Relaxed surfaces of Li3Cu2O4 (C2/m)

Miller indices refer to the conventional cell with roughly a = 9.9 Å, b = 2.8 Å, c = 7.3 Å, beta = 119.1°. A slab's termination, or an adsorbate's site, needn't be the most stable one. Unless it was free, the lattice is the bulk crystal's, which may come from another functional.

A (001) slab (8 Cu, 12 Li and 16 O atoms, net moment 4 μB), relaxed in r2SCAN with the first 19 atoms held:
36
Lattice="5.1674 0 0 1.4676 5.3086 0 0 0 26.8347" pbc="T T F"
Li 6.616 5.286 6.259
O 1.49 0.913 6.845
O 2.257 3.739 6.891
Cu 2.961 2.028 7.275
Cu 3.746 4.663 7.336
O 3.814 0.327 7.709
O 4.449 3.073 7.916
Li 5.403 1.43 8.165
Li 6.12 3.954 8.206
Li 3.753 0.391 9.812
Li 4.487 3.045 9.812
O 5.406 1.363 10.123
O 6.14 4.017 10.123
Cu 1.718 2.382 10.684
Cu 2.452 5.036 10.684
O 2.491 0.74 11.166
O 3.225 3.394 11.166
Li 3.96 1.762 12.167
Li 4.694 4.417 12.167
O 5.438 2.746 13.137
O 4.704 0.17 13.209
Cu 1.049 1.142 13.646
Cu 1.779 3.8 13.637
O 2.526 2.133 14.174
O 3.278 4.848 14.213
Li 4.173 3.133 14.458
Li 3.437 0.497 14.581
Li 2.548 2.238 16.104
Li 3.263 4.751 16.167
O 4.226 3.111 16.367
O 3.381 0.556 16.63
Cu 4.923 1.529 16.98
Cu 5.707 4.163 17.039
O 1.246 2.456 17.416
O 2.008 5.279 17.483
Li 2.049 0.913 18.063

A (001) slab with S added as an adsorbate (16 Cu, 24 Li, 32 O and 1 S atoms, net moment 8 μB), relaxed in r2SCAN with the first 38 atoms held:
73
Lattice="-3.6998 5.3086 0 -6.635 -5.3086 0 0 0 26.8347" pbc="T T F"
Li -5.187 -0.023 6.259
Li -3.719 5.286 6.259
O -8.845 0.913 6.845
O -3.677 0.913 6.845
O -4.378 -1.57 6.891
O -2.911 3.739 6.891
Cu -8.057 -0.646 7.336
Cu -2.889 -0.646 7.336
Cu -7.374 2.028 7.275
Cu -2.207 2.028 7.275
O -6.521 0.327 7.709
O -1.354 0.327 7.709
O -7.353 -2.235 7.916
O -5.886 3.073 7.916
Li -6.399 -3.879 8.165
Li -5.682 -1.355 8.206
Li -4.932 1.43 8.165
Li -4.215 3.954 8.206
Li -7.316 -2.263 9.812
Li -6.582 0.391 9.812
Li -1.414 0.391 9.812
Li -5.848 3.045 9.812
O -6.396 -3.946 10.123
O -5.663 -1.292 10.123
O -4.929 1.363 10.123
O -4.195 4.017 10.123
Cu -4.917 -2.927 10.684
Cu -9.35 -0.272 10.684
Cu -4.183 -0.272 10.684
Cu -3.449 2.382 10.684
O -8.577 -1.915 11.166
O -3.41 -1.915 11.166
O -7.843 0.74 11.166
O -2.676 0.74 11.166
Li -7.842 -3.546 12.167
Li -7.108 -0.892 12.167
Li -1.941 -0.892 12.167
Li -6.374 1.762 12.167
O -6.371 -2.558 13.139
O -4.917 2.755 13.137
O -5.655 0.17 13.231
O -0.484 0.173 13.218
Cu -3.406 3.804 13.638
Cu -5.602 -4.163 13.66
Cu -4.88 -1.503 13.68
Cu -4.149 1.149 13.671
O -4.123 -3.176 14.196
O -8.547 -0.458 14.231
O -2.658 2.132 14.159
O -3.416 -0.441 14.312
Li -7.657 -2.172 14.437
Li -6.178 3.148 14.47
Li -6.916 0.492 14.599
Li -1.754 0.49 14.587
Li -4.051 -3.091 16.118
Li -2.659 2.229 16.07
Li -8.556 -0.552 16.187
O -7.607 -2.219 16.338
Li -3.31 -0.544 16.279
O -6.091 3.121 16.365
O -1.774 0.561 16.631
O -6.945 0.52 16.686
Cu -6.87 -3.788 16.945
Cu -6.169 -1.184 17.044
Cu -5.415 1.548 17.07
Cu -4.618 4.154 17.071
O -5.391 -2.848 17.37
O -3.878 2.464 17.44
O -9.796 -0.017 17.498
O -4.645 -0.112 17.649
Li -8.302 0.942 18.131
Li -2.752 1.23 18.252
S -4.175 -0.355 19.254

A (001) slab (16 Cu, 24 Li and 32 O atoms, net moment 8 μB), relaxed in r2SCAN with the first 38 atoms held:
72
Lattice="-3.6998 5.3086 0 -6.635 -5.3086 0 0 0 26.8347" pbc="T T F"
Li -5.187 -0.023 6.259
Li -3.719 5.286 6.259
O -8.845 0.913 6.845
O -3.677 0.913 6.845
O -4.378 -1.57 6.891
O -2.911 3.739 6.891
Cu -8.057 -0.646 7.336
Cu -2.889 -0.646 7.336
Cu -7.374 2.028 7.275
Cu -2.207 2.028 7.275
O -6.521 0.327 7.709
O -1.354 0.327 7.709
O -7.353 -2.235 7.916
O -5.886 3.073 7.916
Li -6.399 -3.879 8.165
Li -5.682 -1.355 8.206
Li -4.932 1.43 8.165
Li -4.215 3.954 8.206
Li -7.316 -2.263 9.812
Li -6.582 0.391 9.812
Li -1.414 0.391 9.812
Li -5.848 3.045 9.812
O -6.396 -3.946 10.123
O -5.663 -1.292 10.123
O -4.929 1.363 10.123
O -4.195 4.017 10.123
Cu -4.917 -2.927 10.684
Cu -9.35 -0.272 10.684
Cu -4.183 -0.272 10.684
Cu -3.449 2.382 10.684
O -8.577 -1.915 11.166
O -3.41 -1.915 11.166
O -7.843 0.74 11.166
O -2.676 0.74 11.166
Li -7.842 -3.546 12.167
Li -7.108 -0.892 12.167
Li -1.941 -0.892 12.167
Li -6.374 1.762 12.167
O -6.379 -2.556 13.147
O -4.911 2.752 13.147
O -5.649 0.168 13.22
O -0.483 0.17 13.224
Cu -5.607 -4.163 13.664
Cu -4.875 -1.506 13.653
Cu -4.138 1.145 13.661
Cu -3.408 3.803 13.655
O -4.128 -3.172 14.187
O -8.551 -0.459 14.238
O -3.382 -0.46 14.235
O -2.66 2.136 14.188
Li -7.65 -2.17 14.464
Li -6.182 3.138 14.463
Li -6.921 0.494 14.587
Li -1.754 0.494 14.588
Li -4.093 -3.076 16.114
Li -2.625 2.234 16.116
Li -8.546 -0.564 16.188
Li -3.378 -0.565 16.185
O -7.583 -2.201 16.378
O -6.114 3.106 16.375
O -6.96 0.553 16.641
O -1.793 0.553 16.642
Cu -6.886 -3.784 16.993
Cu -5.418 1.525 16.993
Cu -4.634 4.159 17.049
Cu -6.101 -1.149 17.051
O -5.396 -2.856 17.429
O -3.929 2.452 17.429
O -9.803 -0.032 17.502
O -4.636 -0.032 17.503
Li -8.294 0.911 18.075
Li -3.125 0.911 18.076
